Relaxed structures from a DFT study of NHNH adsorbed on N-terminated ε-TaN(10-11)

They can include metastable forms and reference structures, such as a clean host or a free molecule. Learned potentials proposed many of the starting structures, and made any amorphous part.

A slab (H2N50Ta48), relaxed in rev-vdW-DF2 with the first 56 atoms held:
100
Lattice="10.7408 0 0 0 10.4199 0 0 0 25" pbc="T T F"
N 3.712 1.023 6
N 9.083 3.628 6
N 3.712 6.233 6
N 9.083 8.838 6
Ta 5.541 0 6.553
Ta 0.17 2.605 6.553
Ta 5.541 5.21 6.553
Ta 0.17 7.815 6.553
Ta 2.224 0 6.961
N 7.594 0.559 6.961
Ta 7.594 2.605 6.961
N 2.224 3.164 6.961
Ta 2.224 5.21 6.961
N 7.594 5.769 6.961
Ta 7.594 7.815 6.961
N 2.224 8.374 6.961
Ta 9.648 0 7.369
Ta 4.277 2.605 7.369
Ta 9.648 5.21 7.369
Ta 4.277 7.815 7.369
N 0.735 1.023 7.922
N 6.106 3.628 7.922
N 0.735 6.233 7.922
N 6.106 8.838 7.922
N 5.292 1.023 8.447
N 10.662 3.628 8.447
N 5.292 6.233 8.447
N 10.662 8.838 8.447
Ta 7.12 0 9
Ta 1.75 2.605 9
Ta 7.12 5.21 9
Ta 1.75 7.815 9
Ta 3.803 0 9.408
N 9.174 0.559 9.408
Ta 9.174 2.605 9.408
N 3.803 3.164 9.408
Ta 3.803 5.21 9.408
N 9.174 5.769 9.408
Ta 9.174 7.815 9.408
N 3.803 8.374 9.408
Ta 0.486 0 9.816
Ta 5.857 2.605 9.816
Ta 0.486 5.21 9.816
Ta 5.857 7.815 9.816
N 2.315 1.023 10.369
N 7.685 3.628 10.369
N 2.315 6.233 10.369
N 7.685 8.838 10.369
N 6.872 1.023 10.894
N 1.501 3.628 10.894
N 6.872 6.233 10.894
N 1.501 8.838 10.894
Ta 8.7 0 11.447
Ta 3.33 2.605 11.447
Ta 8.7 5.21 11.447
Ta 3.33 7.815 11.447
Ta 0.027 2.579 11.846
Ta 5.384 10.413 11.841
N 0.012 0.54 11.854
N 5.381 3.167 11.857
Ta 5.384 5.205 11.854
N 0.006 5.762 11.853
Ta 0.013 7.802 11.86
N 5.386 8.372 11.86
Ta 7.436 2.611 12.272
Ta 2.052 5.208 12.278
Ta 7.438 7.817 12.27
Ta 2.066 10.417 12.26
N 3.903 1.026 12.792
N 9.289 3.609 12.799
N 3.898 6.236 12.802
N 9.255 8.844 12.791
N 8.412 1.001 13.312
N 3.049 3.609 13.339
N 3.044 8.822 13.32
N 8.438 6.187 13.354
Ta 4.977 2.635 13.94
Ta 10.345 5.147 13.931
Ta 4.975 7.846 13.944
Ta 10.332 10.396 13.925
Ta 6.86 0.024 14.259
N 1.629 0.557 14.314
Ta 1.515 2.562 14.255
N 7.019 3.21 14.342
Ta 1.507 7.826 14.257
N 6.953 8.457 14.27
Ta 6.877 5.218 14.364
N 1.618 5.804 14.354
Ta 3.725 0.038 14.593
Ta 9.114 2.566 14.596
Ta 3.734 5.256 14.602
Ta 9.024 7.812 14.651
N 0.012 8.766 15.144
N 5.363 0.986 15.163
N 0.019 3.487 15.166
N 5.333 6.223 15.202
N 9.601 6.08 15.748
N 8.17 6.246 15.929
H 10.128 6.183 16.62
H 7.913 6.402 16.909

A slab (H2N50Ta48), relaxed in rev-vdW-DF2 with the first 56 atoms held:
100
Lattice="10.7408 0 0 0 10.4199 0 0 0 25" pbc="T T F"
N 3.712 1.023 6
N 9.083 3.628 6
N 3.712 6.233 6
N 9.083 8.838 6
Ta 5.541 0 6.553
Ta 0.17 2.605 6.553
Ta 5.541 5.21 6.553
Ta 0.17 7.815 6.553
Ta 2.224 0 6.961
N 7.594 0.559 6.961
Ta 7.594 2.605 6.961
N 2.224 3.164 6.961
Ta 2.224 5.21 6.961
N 7.594 5.769 6.961
Ta 7.594 7.815 6.961
N 2.224 8.374 6.961
Ta 9.648 0 7.369
Ta 4.277 2.605 7.369
Ta 9.648 5.21 7.369
Ta 4.277 7.815 7.369
N 0.735 1.023 7.922
N 6.106 3.628 7.922
N 0.735 6.233 7.922
N 6.106 8.838 7.922
N 5.292 1.023 8.447
N 10.662 3.628 8.447
N 5.292 6.233 8.447
N 10.662 8.838 8.447
Ta 7.12 0 9
Ta 1.75 2.605 9
Ta 7.12 5.21 9
Ta 1.75 7.815 9
Ta 3.803 0 9.408
N 9.174 0.559 9.408
Ta 9.174 2.605 9.408
N 3.803 3.164 9.408
Ta 3.803 5.21 9.408
N 9.174 5.769 9.408
Ta 9.174 7.815 9.408
N 3.803 8.374 9.408
Ta 0.486 0 9.816
Ta 5.857 2.605 9.816
Ta 0.486 5.21 9.816
Ta 5.857 7.815 9.816
N 2.315 1.023 10.369
N 7.685 3.628 10.369
N 2.315 6.233 10.369
N 7.685 8.838 10.369
N 6.872 1.023 10.894
N 1.501 3.628 10.894
N 6.872 6.233 10.894
N 1.501 8.838 10.894
Ta 8.7 0 11.447
Ta 3.33 2.605 11.447
Ta 8.7 5.21 11.447
Ta 3.33 7.815 11.447
Ta 5.376 5.202 11.836
Ta 5.392 10.41 11.85
N 0.012 0.548 11.854
Ta 0.022 2.589 11.852
N 5.377 3.161 11.852
N 0.001 5.759 11.872
Ta 0.023 7.801 11.857
N 5.385 8.367 11.862
Ta 2.069 -0.001 12.259
Ta 7.435 2.604 12.269
Ta 2.051 5.204 12.275
Ta 7.435 7.819 12.27
N 3.907 1.022 12.79
N 9.283 3.629 12.815
N 3.899 6.23 12.794
N 9.271 8.846 12.78
N 8.421 1.007 13.32
N 3.045 3.605 13.336
N 3.055 8.828 13.316
N 8.41 6.229 13.377
Ta 4.972 2.635 13.931
Ta 10.335 5.19 13.945
Ta 4.974 7.837 13.935
Ta 10.341 10.416 13.93
Ta 1.529 7.825 14.25
Ta 6.863 0.023 14.275
N 1.638 0.562 14.318
Ta 1.52 2.568 14.258
N 7.003 3.172 14.337
Ta 6.844 5.182 14.335
N 1.61 5.8 14.329
N 6.993 8.432 14.322
Ta 3.727 0.034 14.595
Ta 9.13 2.564 14.595
Ta 3.721 5.252 14.6
Ta 9.035 7.891 14.623
N 0.031 8.766 15.144
N 5.364 0.99 15.166
N 0.038 3.524 15.16
N 5.349 6.198 15.179
N 8.504 5.155 15.73
N 9.544 6.16 15.779
H 8.561 4.563 16.57
H 10.143 6.057 16.603
